Relaxed structures: amorphous SiO2/HfO2 with an oxide layer of 75% Ba and 25% Sm

Each slab has the added oxide between SiO2 below and HfO2 above. Learned potentials melted, quenched and relaxed it. DFT then relaxed only its middle, for up to 12 steps.

A slab (Ba6Hf24O105Si24Sm2), relaxed in r2SCAN:
161
Lattice="10.5 0 0 0 10.5 0 0 0 29" pbc="T T F"
O 8.869 8.301 5.035
O 10.175 5.834 5.156
O 0.759 0.532 5.292
O 0.396 3.266 5.338
O 6.502 7.397 5.282
O 6.655 10.052 5.285
O 6.299 2.237 5.421
O 8.28 4 5.436
O 0.887 8.255 5.597
Si 10.03 7.358 5.723
Si 7.415 8.677 5.679
Si 9.808 4.388 5.831
O 5.803 4.938 5.834
Si 6.811 3.659 6.028
Si 0.844 1.93 6.143
Si 6.358 0.833 6.266
Si 0.954 9.727 6.278
Si 6.037 6.415 6.477
O 2.39 1.992 6.706
O 2.43 9.941 6.946
O 4.859 0.7 6.982
O 4.779 7.23 7.119
O 7.738 0.859 7.165
O 10.222 1.77 7.343
O 9.678 7.114 7.286
O 7.6 8.695 7.322
O 10.159 9.803 7.3
Si 3.263 0.778 7.416
O 9.866 4.404 7.445
O 6.827 3.411 7.624
O 7.197 6.24 7.636
Si 9.21 0.554 7.812
Si 8.287 7.394 8.054
O 2.878 5.903 8.186
O 4.265 3.652 8.443
Si 3.914 7.117 8.462
Si 5.835 3.214 8.909
O 3.179 0.602 9.029
O 1.557 3.966 9.045
Si 10.459 4.328 8.957
Si 3.075 4.518 9.107
O 9.116 0.619 9.445
O 5.938 1.775 9.485
O 8.332 7.615 9.607
O 4.195 7.991 9.67
O 9.68 3.193 9.779
O 10.19 5.732 9.753
O 6.156 4.397 10.019
O 1.018 1.349 10.255
Si 2.246 0.267 10.355
Si 9.936 1.718 10.408
O 1.693 9.216 10.427
Ba 5.74 10.044 10.411
O 3.641 4.858 10.609
Si 9.266 6.739 10.622
Si 5.15 4.62 11.271
O 10.06 7.911 11.364
O 8.297 5.923 11.613
O 3.135 0.616 11.654
Si 1.057 8.438 11.76
O 9.571 1.738 11.953
O 5.065 3.3 12.219
O 5.663 5.878 12.153
O 1.891 7.102 12.184
O 7.01 8.213 12.261
O 6.079 0.709 12.592
Si 7.093 6.657 12.564
O 0.883 9.498 12.93
Sm 2.268 2.238 13.043
O 1.702 4.387 12.999
Ba 8.676 10.101 12.978
Si 5.666 2.108 13.23
Si 1.74 5.98 13.483
Ba 9.235 4.149 13.553
O 7.492 6.181 14.049
Ba 3.311 9.007 14.029
O 4.234 2.016 14.136
O 6.897 2.64 14.154
O 0.292 6.242 14.164
O 3.051 6.367 14.354
O 1.809 1.177 15.075
O 9.646 0.368 15.411
Ba 5.264 5.727 15.374
O 4.886 10.303 15.759
Si 0.695 0.247 15.909
Ba 9.424 7.511 15.877
O 1.44 9.285 15.933
Hf 3.842 1.583 16.129
Sm 7.602 1.767 16.142
O 8.87 3.593 16.15
O 6.48 7.897 16.36
O 5.41 2.792 16.678
O 2.642 3.008 16.865
Hf 5.482 9.132 17.351
O 0.715 0.474 17.579
O 3.656 8.023 17.611
O 6.938 0.098 17.728
O 3.527 0.318 17.798
O 7.174 5.317 17.906
O 0.222 5.394 17.862
Hf 9.006 4.196 18.026
O 3.896 5.071 18.05
O 0.301 8.089 17.963
Hf 1.978 9.105 18.038
Hf 1.807 3.992 18.333
O 7.59 2.709 18.426
Hf 5.645 3.961 18.378
O 10.45 2.928 18.624
O 5.63 7.718 19.197
Hf 3.827 6.66 19.378
Hf 7.09 1.025 19.475
Hf 0.359 1.186 19.463
O 5.302 2.406 19.54
Hf 0.21 6.757 19.468
O 8.873 7.68 19.549
Hf 3.733 1.142 19.596
O 2.19 2.446 19.589
Hf 7.274 6.61 19.574
O 2.107 7.729 19.638
O 9.012 0.412 19.88
O 1.993 5.244 19.945
O 1.946 10.366 19.903
O 8.959 5.138 19.953
O 5.535 5.222 20.029
O 5.423 10.403 19.994
O 0.229 1.133 21.624
O 3.732 1.128 21.623
O 7.237 1.132 21.628
O 0.232 6.383 21.636
O 3.734 6.378 21.633
O 7.24 6.381 21.632
O 0.236 3.856 21.832
O 3.732 3.852 21.822
O 7.237 3.855 21.827
O 0.236 9.103 21.824
O 3.737 9.101 21.818
O 7.24 9.104 21.822
Hf 1.985 4.97 22.119
Hf 5.485 4.969 22.113
Hf 8.986 4.972 22.12
Hf 1.987 10.218 22.104
Hf 5.488 10.219 22.107
Hf 8.988 10.223 22.11
Hf 0.234 2.381 23.214
Hf 3.733 2.381 23.209
Hf 7.235 2.383 23.214
Hf 0.237 7.637 23.219
Hf 3.738 7.635 23.214
Hf 7.239 7.635 23.214
O 1.982 1.087 23.575
O 5.484 1.088 23.58
O 8.984 1.09 23.584
O 1.986 3.529 23.647
O 5.481 3.529 23.637
O 8.984 3.532 23.646
O 1.987 6.342 23.59
O 5.49 6.339 23.584
O 8.986 6.342 23.594
O 1.99 8.784 23.637
O 5.488 8.781 23.635
O 8.988 8.786 23.642

A slab (Ba6Hf24O105Si24Sm2), relaxed in r2SCAN:
161
Lattice="10.5 0 0 0 10.5 0 0 0 30" pbc="T T F"
O 4.819 0.511 5.461
O 2.461 5.691 5.624
O 5.513 8.206 5.613
O 1.726 8.403 5.728
O 7.354 10.024 5.729
O 10.147 10.12 5.701
O 2.208 0.648 5.789
O 3.628 3.132 5.815
O 5.112 5.533 5.801
O 7.657 6.452 5.766
O 10.402 6.494 5.995
Si 3.611 1.467 6.137
Si 5.764 9.775 6.056
Si 3.704 4.766 6.227
Si 6.106 6.777 6.204
Si 1.202 9.896 6.207
Si 1.471 6.856 6.262
Si 8.765 9.824 6.545
Si 8.962 6.721 6.736
O 8.879 8.307 7.141
O 8.666 0.412 7.735
O 3.866 1.414 7.738
O 5.441 9.821 7.663
O 3.632 4.993 7.848
O 6.324 6.992 7.81
O 1.096 9.805 7.812
O 8.414 3.063 7.883
O 1.766 6.825 7.871
O 8.94 5.704 8.016
Si 7.987 1.631 8.532
Si 5.03 0.634 8.554
O 6.371 1.542 8.605
Si 3.048 6.274 8.693
Si 8.961 4.293 8.813
O 4.09 7.516 8.891
O 0.04 3.918 9.173
Si 5.613 6.974 9.25
Si 0.629 10.224 9.388
O 0.717 1.313 9.458
O 2.508 3.086 9.789
O 5.611 5.454 9.811
O 8.596 1.771 10.007
Si 0.96 2.851 9.968
O 4.805 0.179 10.092
O 8.033 4.541 10.083
O 9.578 9.899 10.056
O 2.64 5.84 10.19
O 6.402 7.808 10.413
O 1.513 9.354 10.453
Ba 9.846 7.136 10.611
O 5.726 3.046 10.741
Si 6.524 4.409 10.715
Si 8.788 0.538 11.025
Si 5.585 0.141 11.54
O 7.225 0.244 11.452
O 0.457 3.128 11.494
Sm 3.672 3.147 11.565
Si 2.976 6.249 11.758
O 4.426 6.952 11.893
Si 5.818 7.752 11.986
O 1.797 7.302 12.076
Si 1.489 8.918 12.104
O 9.707 1 12.245
O 6.696 4.88 12.239
O 5.435 9.264 12.349
O 4.555 1.079 12.463
O 1.979 1.509 12.539
O 9.166 5.988 12.455
O 2.937 4.939 12.643
Si 0.366 2.084 12.744
O 0.104 9.061 12.809
O 2.794 9.559 12.824
Si 7.752 5.768 13.15
O 6.892 7.24 13.062
Si 3.134 0.574 13.273
O 0.042 2.6 14.172
O 7.934 5.194 14.605
O 3.241 0.833 14.79
Ba 0.431 5.238 14.971
Ba 10.135 9.853 15.634
Ba 7.957 2.895 16.312
Ba 3.309 9.182 16.507
O 0.369 7.678 16.605
O 1.632 3.922 16.666
Ba 7.802 6.568 16.698
Sm 2.954 2.142 16.77
O 1.3 0.555 16.871
O 4.915 0.565 16.956
O 6.187 4.4 16.966
O 9.555 4.808 17.155
O 9.717 2.206 18.383
Hf 0.472 4.036 18.364
O 9.721 9.534 18.434
O 4.384 2.576 18.57
Hf 0.515 7.752 18.626
O 6.918 9.258 18.645
O 6.958 2.276 18.664
O 1.404 5.892 18.729
O 4.39 6.052 18.678
O 4.43 9.139 18.741
O 1.819 9.303 18.673
Hf 5.591 0.597 18.806
O 1.775 2.335 18.77
Hf 0.51 0.629 18.914
Hf 5.671 4.204 18.86
O 6.945 6.005 18.921
Hf 5.572 7.596 19.386
O 9.361 7.378 19.726
O 9.474 4.201 19.984
Hf 8.371 2.336 20.119
Hf 8.315 9.423 20.102
Hf 2.913 5.855 20.215
O 4.182 0.66 20.268
Hf 3.126 2.511 20.274
Hf 3.049 9.36 20.296
O 9.493 0.629 20.39
O 4.219 4.233 20.444
Hf 8.316 5.763 20.352
O 6.985 0.55 20.609
O 6.977 4.059 20.642
O 1.642 7.657 20.634
O 1.674 0.539 20.662
O 1.711 4.121 20.666
O 4.185 7.593 20.764
O 7.038 7.704 20.795
O 2.857 2.362 22.34
O 2.853 5.861 22.339
O 2.858 9.375 22.34
O 8.11 2.362 22.357
O 8.105 5.866 22.357
O 8.114 9.372 22.358
O 0.327 2.362 22.544
O 5.584 2.364 22.55
O 0.325 5.861 22.54
O 5.579 5.866 22.543
O 0.33 9.364 22.545
O 5.585 9.367 22.549
Hf 1.445 0.614 22.826
Hf 6.699 0.615 22.843
Hf 1.441 4.112 22.823
Hf 6.695 4.115 22.839
Hf 1.439 7.613 22.822
Hf 6.694 7.615 22.84
Hf 4.104 2.364 23.93
Hf 9.361 2.36 23.94
Hf 4.103 5.863 23.928
Hf 9.359 5.86 23.939
Hf 4.107 9.367 23.928
Hf 9.364 9.362 23.94
O 2.813 0.619 24.301
O 8.068 0.614 24.319
O 2.81 4.115 24.297
O 8.063 4.113 24.313
O 2.81 7.616 24.291
O 8.064 7.615 24.314
O 0.011 0.611 24.36
O 5.254 0.614 24.362
O 0.007 4.111 24.358
O 5.25 4.117 24.358
O 0.007 7.608 24.355
O 5.249 7.614 24.359

A slab (Ba6Hf24O105Si24Sm2), relaxed in r2SCAN:
161
Lattice="10.5 0 0 0 10.5 0 0 0 29" pbc="T T F"
O 3.032 5.545 5.094
O 1.016 7.548 5.128
O 3.666 2.724 5.17
O 10.329 9.98 5.319
O 8.821 7.913 5.395
O 6.169 8.656 5.519
O 4.324 0.111 5.555
O 1.853 0.997 5.702
O 9.912 2.078 5.815
O 6.963 6.157 5.759
Si 2.386 6.914 5.776
O 3.54 8.05 5.756
Si 10.304 8.427 5.797
Si 3.625 4.202 5.86
Si 3.38 1.358 6.022
Si 0.332 0.782 6.137
Si 7.364 7.682 6.062
Si 4.714 9.126 6.1
O 7.902 3.769 6.247
O 5.187 4.408 6.228
O 10.488 4.592 6.539
Si 6.7 4.818 6.605
Si 9.413 3.357 6.683
O 2.556 3.998 7.084
O 1.871 6.428 7.259
O 10.494 8.426 7.427
Si 1.29 4.928 7.495
O 3.558 1.579 7.629
O 0.295 0.471 7.741
O 7.48 7.823 7.662
O 4.841 9.188 7.701
O 9.469 2.91 8.243
O 6.757 5.049 8.216
Si 10.331 9.633 8.517
O 4.723 3.605 8.843
Si 4.222 2.054 9.011
O 0.923 4.56 8.998
O 8.802 9.649 9.047
Si 5.458 5.009 9.232
O 4.408 6.287 9.213
Si 7.794 8.35 9.162
Si 5.109 9.659 9.207
O 5.242 0.782 9.324
Si 10.421 3.37 9.527
O 6.467 8.998 9.786
O 0.705 9.363 9.824
O 4.017 8.886 10.13
O 0.551 2.091 10.173
O 8.358 7.262 10.227
O 3.297 2.033 10.341
Si 3.761 7.241 10.424
O 2.121 7.25 10.468
O 9.589 4.174 10.681
O 6.002 4.986 10.737
Si 1.159 8.394 11.047
Ba 9.642 0.691 11.464
Si 8.814 7.207 11.832
O 10.392 7.719 11.794
Si 3.564 2.195 11.912
O 4.316 6.884 11.857
O 7.225 0.383 12.08
O 1.737 9.502 12.091
O 6.577 3.103 12.237
O 4.045 3.723 12.247
Si 5.555 4.425 12.176
Si 9.788 4.334 12.278
O 4.791 1.227 12.441
O 8.869 5.71 12.546
Si 6.4 1.559 12.702
O 2.313 1.632 12.807
O 7.981 8.174 12.762
Ba 5.396 8.863 12.841
O 9.2 2.999 13.032
O 0.675 4.552 13.087
Si 1.901 0.031 13.361
O 5.956 5.242 13.482
O 0.438 0.434 13.954
O 6.689 1.621 14.307
O 3.07 10.024 14.28
Sm 0.613 2.747 14.568
Sm 7.463 3.796 14.571
Ba 8.313 9.91 14.683
Ba 0.304 6.4 15.149
Ba 4.311 1.488 15.36
Ba 4.341 6.125 15.381
O 5.933 8.79 15.608
O 2.425 3.43 15.718
O 9.443 3.755 15.727
O 5.745 3.857 15.957
O 9.4 8.189 16.122
O 2.248 7.598 16.262
O 0.584 2.201 17.407
Hf 5.893 9.066 17.522
O 4.076 10.226 17.492
O 7.7 10.243 17.493
O 7.594 2.42 17.582
O 0.667 4.865 17.598
O 7.744 4.937 17.633
O 4.192 2.411 17.709
Hf 2.347 3.464 17.721
O 3.968 4.937 17.672
Hf 2.528 8.789 17.743
Hf 9.393 3.477 17.772
O 0.655 9.758 17.774
Hf 5.911 3.645 17.905
Hf 9.204 8.845 17.92
O 4.499 7.677 18.066
O 7.288 7.79 18.307
O 9.64 7.216 19.016
Hf 0.639 0.856 19.106
O 2.183 7.296 19.107
Hf 4.134 0.971 19.197
Hf 7.615 1.024 19.16
Hf 0.679 5.97 19.248
Hf 3.961 6.138 19.205
Hf 7.812 6.108 19.181
O 2.309 2.046 19.276
O 9.423 2.048 19.306
O 5.914 2.184 19.47
O 5.886 5.153 19.532
O 5.881 10.111 19.539
O 9.423 4.74 19.634
O 2.479 10.055 19.644
O 2.379 4.761 19.666
O 9.327 10.068 19.663
O 0.641 0.723 21.303
O 4.148 0.725 21.298
O 7.651 0.719 21.307
O 0.637 5.971 21.304
O 4.146 5.97 21.3
O 7.643 5.969 21.303
O 0.641 3.446 21.492
O 4.144 3.449 21.493
O 7.642 3.442 21.493
O 0.645 8.698 21.495
O 4.149 8.7 21.483
O 7.651 8.695 21.495
Hf 2.392 4.566 21.785
Hf 5.895 4.566 21.787
Hf 9.391 4.565 21.785
Hf 2.398 9.818 21.781
Hf 5.902 9.818 21.782
Hf 9.398 9.818 21.793
Hf 0.644 1.982 22.884
Hf 4.146 1.983 22.882
Hf 7.644 1.981 22.888
Hf 0.642 7.232 22.884
Hf 4.145 7.235 22.877
Hf 7.644 7.23 22.885
O 2.4 0.694 23.249
O 2.393 5.946 23.25
O 5.896 0.694 23.251
O 9.399 0.693 23.264
O 2.393 3.134 23.312
O 5.893 3.135 23.317
O 9.392 3.133 23.313
O 5.896 5.944 23.256
O 9.393 5.941 23.256
O 2.399 8.385 23.306
O 5.893 8.385 23.307
O 9.395 8.383 23.32

A slab (Ba6Hf24O105Si24Sm2), relaxed in r2SCAN:
161
Lattice="10.5 0 0 0 10.5 0 0 0 30" pbc="T T F"
O 9.397 2.346 5.456
O 0.727 4.237 5.489
O 8.346 4.826 5.463
O 1.41 1.772 5.925
Si 9.644 3.925 5.857
O 10.32 10.194 5.946
O 3.377 3.662 6.133
O 6.551 6.678 6.069
Si 10.37 1.303 6.242
Si 1.814 3.294 6.336
O 2.364 9.515 6.45
Si 7.235 5.285 6.579
O 6.019 4.172 6.724
O 4.699 8.564 6.675
Si 0.819 9.331 6.901
O 4.219 6.012 6.994
Si 4.443 4.417 7.117
Si 5.361 7.169 7.061
O 0.429 7.787 7.23
O 9.6 4.135 7.444
Si 3.451 9.07 7.579
O 9.992 1.498 7.823
O 1.483 3.366 7.934
O 7.773 5.666 8.089
O 2.749 7.837 8.416
O 0.869 9.965 8.401
O 4.112 3.984 8.641
Si 0.24 4.218 8.563
Si 1.226 7.245 8.578
O 5.928 7.349 8.589
O 4.053 10.207 8.582
O 0.948 5.666 8.674
Si 10.428 0.563 9.076
Si 7.167 6.586 9.274
O 10.208 3.333 9.777
O 9.105 0.07 9.875
Si 4.842 0.3 9.892
O 6.473 0.389 9.916
O 8.388 7.473 9.852
O 4.348 1.82 9.986
O 0.512 7.67 10.031
Si 3.92 3.335 10.084
O 0.93 1.081 10.245
O 6.504 5.847 10.533
Si 7.875 0.818 10.713
O 2.409 3.379 10.717
O 9.796 5.352 10.734
Si 9.667 6.944 10.716
O 8.157 2.438 10.771
Si 9.361 3.668 11.237
O 4.878 4.025 11.2
Si 1.441 2.189 11.309
O 3.819 6.419 11.327
O 4.288 10.126 11.258
Si 5.172 5.649 11.436
O 0.219 2.928 12.101
O 7.894 0.32 12.236
O 2.324 1.194 12.28
O 9.633 7.377 12.268
O 8.479 4.262 12.483
Ba 1.733 5.685 12.541
Ba 10.445 9.817 12.482
Si 3.522 0.097 12.62
Ba 6.404 2.749 12.999
O 5.836 5.736 12.969
O 2.766 9.234 13.165
O 4.499 0.679 13.741
Sm 8.391 6.218 13.896
O 3.588 4.952 14.277
Si 4.887 5.857 14.34
O 4.407 7.434 14.482
Si 3.041 8.403 14.586
O 0.015 0.386 14.723
O 1.706 7.572 14.889
Ba 7.679 0.132 15.012
O 9.935 4.943 14.966
O 8.796 8.101 15
O 2.251 2.104 15.242
O 7.878 3.042 15.207
O 5.268 2.526 15.525
O 6.046 5.541 15.459
Si 0.862 1.364 15.698
O 3.477 9.448 15.711
Si 9.216 3.749 15.799
Hf 3.959 0.959 15.865
O 10.393 2.661 16.174
Ba 2.075 4.568 16.402
Sm 0.003 8.802 16.373
O 5.683 0.119 16.689
Hf 6.279 3.688 16.666
O 1.458 0.318 16.797
Ba 5.534 7.968 17.035
O 8.476 4.521 17.083
O 8.897 10.24 17.086
O 4.544 4.237 17.588
O 3.66 1.358 17.93
O 6.814 2.385 18.18
O 0.085 6.888 18.207
O 7.503 6.999 18.466
O 0.399 9.488 18.587
Hf 5.523 0.638 18.674
O 0.284 1.582 18.706
Hf 9.032 5.787 18.675
O 3.861 6.609 18.685
Hf 2.039 0.376 18.893
Hf 9.2 0.182 18.979
O 4.282 9.544 18.971
O 7.079 9.859 19.137
O 2.008 4.07 19.276
Hf 3.989 4.767 19.373
O 9.186 4.073 19.741
Hf 0.515 2.968 20.095
Hf 7.248 3.005 20.15
O 5.84 4.406 20.058
Hf 0.44 8.055 20.071
Hf 3.706 8.028 20.158
Hf 7.457 8.149 20.15
O 2.091 9.321 20.259
O 9.225 9.24 20.374
O 1.976 1.557 20.543
O 5.825 1.55 20.491
O 8.922 1.618 20.512
O 9.121 6.755 20.532
O 2.053 6.808 20.614
O 5.62 7.363 20.601
O 0.349 2.826 22.218
O 3.855 2.822 22.215
O 7.355 2.824 22.216
O 0.347 8.078 22.23
O 3.854 8.074 22.228
O 7.355 8.076 22.229
O 0.356 0.298 22.416
O 3.856 0.295 22.413
O 7.357 0.296 22.416
O 3.857 5.549 22.419
O 7.358 5.549 22.421
O 0.357 5.551 22.423
Hf 2.106 1.411 22.699
Hf 5.608 1.41 22.699
Hf 9.106 1.414 22.701
Hf 2.106 6.663 22.713
Hf 5.608 6.662 22.712
Hf 9.106 6.667 22.716
Hf 0.357 4.075 23.805
Hf 3.857 4.073 23.802
Hf 7.358 4.073 23.804
Hf 0.355 9.33 23.811
Hf 3.856 9.329 23.808
Hf 7.356 9.328 23.811
O 2.105 2.781 24.17
O 5.606 2.78 24.171
O 9.105 2.781 24.176
O 2.11 5.221 24.236
O 5.607 5.22 24.234
O 9.108 5.222 24.237
O 2.103 8.034 24.183
O 5.605 8.033 24.184
O 9.104 8.034 24.191
O 2.107 10.476 24.23
O 5.605 10.476 24.231
O 9.107 10.478 24.233

A slab (Ba6Hf24O105Si24Sm2), relaxed in r2SCAN:
161
Lattice="10.5 0 0 0 10.5 0 0 0 30" pbc="T T F"
O 9.19 0.723 5.376
O 6.332 1.3 5.355
O 3.861 0.31 5.519
O 1.359 10.039 5.602
O 3.289 8.157 5.782
O 3.444 5.372 5.935
Si 7.74 1.018 6.129
Si 10.483 0.13 6.247
Si 4.929 1.329 6.209
Si 2.856 9.693 6.165
O 4.402 2.863 6.289
Si 3.821 6.833 6.561
O 5.456 6.79 6.578
O 7.414 4.981 6.848
O 1.947 3.514 6.934
Si 3.469 4.04 6.884
O 8.003 7.577 6.944
O 7.447 10.14 6.911
O 0.426 1.409 7.117
O 7.867 2.301 7.116
O 9.841 3.925 7.082
O 9.927 9.384 7.12
Si 6.879 6.454 7.273
Si 0.567 2.962 7.508
Si 8.284 3.799 7.544
Si 8.409 9.022 7.549
O 5.157 0.792 7.742
O 3.045 9.826 7.795
O 3.082 6.84 8.039
O 3.98 4.497 8.389
O 5.314 8.679 8.563
Si 4.472 10.071 8.568
O 6.716 6.516 8.892
O 0.556 2.949 9.127
O 8.104 3.951 9.136
O 8.279 9.181 9.141
Si 3.396 5.765 9.206
Si 5.713 7.489 9.675
O 2.107 5.14 9.927
O 4.225 0.287 10.011
O 5.716 2.618 9.986
O 2.953 2.626 10.242
Si 1.618 3.573 10.211
O 4.385 6.655 10.178
Si 7.113 3.499 10.431
Si 4.392 1.886 10.555
Si 7.98 8.902 10.715
O 6.476 8.225 10.886
O 7.978 2.406 11.329
O 9.072 7.895 11.319
O 6.753 4.709 11.354
O 7.97 10.297 11.461
O 0.833 3.79 11.603
Ba 2.438 9.123 11.573
O 4.476 1.659 12.14
O 0.638 6.516 12.142
Si 8.209 1.143 12.318
Si 10.071 7.725 12.596
Si 0.938 4.991 12.698
O 0.357 9.062 12.937
O 9.611 1.238 13.05
O 2.216 0.763 13.219
O 2.39 4.912 13.361
O 7.032 1.2 13.471
Si 3.664 1.373 13.529
O 3.344 8.35 13.575
Ba 7.316 4.068 13.777
O 10.276 4.728 13.819
O 4.913 5.098 13.909
O 9.218 7.107 13.859
Sm 5.119 7.374 14.217
O 3.587 2.775 14.329
O 6.586 9.132 14.318
Si 3.553 4.413 14.389
O 4.692 0.504 14.463
Hf 0.416 0.581 14.49
Si 6.315 0.191 14.571
Si 10.056 6.046 14.815
O 0.926 6.574 15.368
O 10.372 9.551 15.547
Sm 2.082 8.48 15.589
O 2.012 0.384 15.899
O 10.09 1.724 15.971
O 3.263 4.599 15.971
O 9.088 5.585 15.975
O 3.901 7.297 16.016
O 6.806 0.584 16.058
O 7.067 3.371 16.308
O 6.261 6.043 16.37
Ba 8.196 8.529 16.491
Ba 4.109 1.894 17.046
Hf 8.204 1.82 17.113
Hf 4.502 5.814 17.229
Ba 0.914 4.281 17.35
Hf 7.739 5.018 17.382
Hf 0.585 0.237 17.517
O 9.082 0.062 17.821
O 1.357 8.915 17.881
O 9.017 3.476 18.095
O 1.638 1.766 18.332
O 4.223 4.094 18.465
O 8.018 6.909 18.508
O 4.347 7.126 18.635
O 7.273 1.719 18.885
O 6.984 4.704 19.16
O 0.79 6.559 19.197
O 0.845 3.813 19.756
O 0.443 10.485 19.79
Hf 0.893 8.48 19.862
Hf 7.937 3.201 20.092
Hf 1.029 1.914 20.335
Hf 7.54 6.384 20.376
Ba 8.103 10.206 20.409
Hf 4.334 3.974 20.473
Hf 4.301 7.121 20.571
O 9.108 5.088 20.711
O 2.924 5.447 20.749
Hf 0.693 5.437 20.761
O 5.588 5.579 20.765
O 9.574 2.306 20.947
O 6.197 8.025 20.934
O 9.667 8.038 20.92
O 2.551 8.211 20.944
O 2.806 2.607 21.006
O 6.096 2.933 21.001
O 0.858 1.366 22.645
O 4.354 1.367 22.647
O 7.857 1.366 22.647
O 0.858 6.617 22.65
O 4.355 6.616 22.651
O 7.854 6.618 22.651
O 0.855 3.888 22.838
O 4.356 3.889 22.843
O 7.856 3.889 22.841
O 0.855 9.138 22.841
O 4.358 9.141 22.84
O 7.855 9.138 22.844
Hf 2.605 2.77 23.131
Hf 6.105 2.771 23.131
Hf 9.605 2.77 23.131
Hf 2.607 8.021 23.134
Hf 6.104 8.019 23.137
Hf 9.605 8.02 23.135
Hf 0.856 0.105 24.227
Hf 4.357 0.105 24.229
Hf 7.856 0.104 24.23
Hf 0.856 5.354 24.229
Hf 4.355 5.354 24.232
Hf 7.856 5.354 24.23
O 2.604 1.394 24.604
O 6.106 1.389 24.598
O 9.605 1.39 24.6
O 2.605 6.645 24.606
O 6.103 6.64 24.606
O 9.606 6.641 24.604
O 2.603 4.203 24.658
O 6.107 4.199 24.66
O 9.606 4.201 24.658
O 6.105 9.448 24.665
O 2.607 9.455 24.657
O 9.606 9.451 24.661

A slab (Ba6Hf24O105Si24Sm2), relaxed in r2SCAN:
161
Lattice="10.5 0 0 0 10.5 0 0 0 30" pbc="T T F"
O 3.067 4.83 5.45
O 4.667 7.1 5.518
O 5.625 4.54 5.57
O 2.52 8.545 5.645
O 5.421 1.825 5.831
O 1.335 2.779 5.86
O 0.708 10.421 5.903
Si 4.436 5.567 5.964
O 0.04 7.7 5.98
O 4.965 9.688 5.963
O 9.241 5.176 6.091
O 7.597 3.036 6.329
Si 4.02 8.399 6.255
O 3.071 0.876 6.351
Si 5.995 3.208 6.435
Si 1.106 8.886 6.363
Si 1.522 1.25 6.465
Si 2.011 4.146 6.492
Si 4.64 0.647 6.597
Si 10.241 6.297 6.758
O 1.077 5.396 6.946
Si 8.636 4.002 7.06
O 4.352 5.691 7.585
O 9.753 3.099 7.801
O 2.792 3.655 7.845
O 3.855 8.33 7.884
O 1.115 1.322 8.011
O 5.402 3.393 7.959
O 1.316 8.785 7.989
O 5.012 0.699 8.181
O 7.817 4.798 8.216
O 9.558 6.74 8.177
Si 4.153 4.334 8.444
Si 10.461 2.067 8.819
Si 2.661 8.774 8.907
Si 8.626 5.834 9.146
O 2.917 10.275 9.428
Si 4.516 0.095 9.604
O 9.377 1.201 9.64
O 0.893 2.733 10.012
O 4.451 4.69 9.963
O 5.259 9.313 10.041
O 9.55 4.787 10.129
O 7.629 6.57 10.096
O 2.361 7.846 10.183
Ba 6.579 3.094 10.309
O 4.447 1.436 10.63
O 7.21 0.782 11.068
Si 8.726 1.154 11.171
Si 1.541 2.86 11.475
Si 3.964 4.889 11.511
O 8.723 2.804 11.65
O 2.744 3.907 11.557
Si 9.59 4.201 11.646
Si 2.307 7.346 11.705
Ba 6.654 8.322 11.69
O 3.616 6.393 11.836
O 0.933 6.508 11.878
Si 3.809 1.164 12.109
O 2.21 1.519 12.102
O 9.575 0.303 12.235
O 0.431 3.617 12.367
O 5.182 4.401 12.444
O 9.479 8.195 12.474
O 4.095 10.147 12.48
O 9.15 5.45 12.628
Si 10.15 6.767 12.829
O 2.386 8.353 12.965
O 4.595 2.007 13.261
Si 9.304 9.596 13.374
Si 3.716 9.069 13.652
Si 5.325 3.442 13.804
O 4.934 8.087 13.886
O 7.775 9.605 13.897
O 6.84 3.257 14.162
O 10.479 6.761 14.399
O 10.281 9.925 14.573
O 3.33 9.889 14.996
Ba 8.364 1.503 15.063
O 4.407 3.675 15.102
O 7.318 6.064 15.539
Hf 9.202 5.736 15.567
Sm 4.097 1.407 15.704
O 10.031 3.948 15.882
Ba 6.332 8.41 15.92
Ba 1.154 8.759 16.264
O 6.072 1.088 16.639
O 2.398 1.912 17.01
O 9.591 6.931 17.029
Ba 6.115 4.35 17.073
O 9.731 1.561 17.221
Hf 0.661 2.896 17.19
O 1.314 7.168 18.443
O 4.266 7.743 18.359
O 0.813 4.474 18.522
O 7.911 10.212 18.541
O 4.34 10.318 18.537
O 4.102 4.843 18.557
O 8.301 5.051 18.593
O 1.321 10.005 18.612
Hf 6.143 0.844 18.686
Hf 10.045 6.134 18.823
O 4.742 2.29 19.023
Hf 2.744 1.03 19.11
O 0.83 1.975 19.065
O 7.56 2.296 19.137
Hf 3.025 6.467 19.072
Hf 9.365 1.102 19.187
O 9.871 7.7 20.035
Hf 1.046 8.899 20.228
Hf 4.514 8.908 20.179
Hf 4.313 3.82 20.259
Hf 8.055 3.952 20.257
Sm 7.854 8.689 20.256
Hf 0.925 3.549 20.41
O 5.972 7.658 20.399
O 2.705 2.539 20.523
O 9.583 2.591 20.597
O 2.784 7.808 20.584
O 6.08 10.399 20.609
O 6.183 4.579 20.675
O 2.639 5.088 20.724
O 9.829 5.102 20.728
O 9.845 10.29 20.672
O 2.706 10.359 20.756
O 0.958 3.931 22.408
O 4.455 3.929 22.41
O 7.955 3.93 22.408
O 0.957 9.181 22.407
O 4.455 9.179 22.408
O 7.957 9.18 22.405
O 0.958 1.208 22.601
O 4.457 1.207 22.602
O 7.956 1.206 22.601
O 0.957 6.457 22.602
O 4.457 6.455 22.605
O 7.958 6.456 22.601
Hf 2.706 0.094 22.892
Hf 6.206 0.093 22.89
Hf 9.707 0.094 22.89
Hf 2.706 5.343 22.893
Hf 6.207 5.343 22.893
Hf 9.707 5.343 22.892
Hf 0.958 2.679 23.991
Hf 4.457 2.678 23.992
Hf 7.957 2.678 23.991
Hf 0.957 7.93 23.991
Hf 4.458 7.929 23.992
Hf 7.957 7.929 23.989
O 2.708 1.531 24.416
O 6.207 1.533 24.416
O 9.706 1.531 24.415
O 2.704 3.974 24.368
O 6.206 3.975 24.367
O 9.707 3.972 24.364
O 2.707 6.782 24.417
O 6.208 6.784 24.415
O 9.707 6.782 24.416
O 2.705 9.224 24.365
O 6.207 9.224 24.364
O 9.705 9.223 24.362
